Relaxed crystal structures

PbMnO3 (Pm-3m), relaxed in r2SCAN+U:
{"group": "Pm-3m", "cell": {"a": 3.852}, "sites": [["Pb", "1a", 0, 0, 0], ["Mn", "1b", 0.5, 0.5, 0.5], ["O", "3c", 0, 0.5, 0.5]]}

Pb2MnO6 (P312), relaxed in r2SCAN+U:
{"group": "P312", "cell": {"a": 5.272, "c": 4.574}, "sites": [["Pb", "1a", 0, 0, 0], ["Pb", "1d", "1/3", "2/3", 0.5], ["Mn", "1f", "2/3", "1/3", 0.5], ["O", "6l", 0.3674, 0.0334, 0.2634]]}

Bi2MnO6 (P312), relaxed in r2SCAN+U:
{"group": "P312", "cell": {"a": 5.272, "c": 4.968}, "sites": [["Bi", "1a", 0, 0, 0], ["Bi", "1d", "1/3", "2/3", 0.5], ["Mn", "1f", "2/3", "1/3", 0.5], ["O", "6l", 0.3793, 0.0269, 0.2793]]}

Bi2MnO6 (P-31c), relaxed in r2SCAN+U:
{"group": "P-31c", "cell": {"a": 5.28, "c": 9.883}, "sites": [["Bi", "2b", 0, 0, 0], ["Bi", "2c", "1/3", "2/3", 0.25], ["Mn", "2d", "2/3", "1/3", 0.25], ["O", "12i", 0.3798, 0.0278, 0.1394]]}
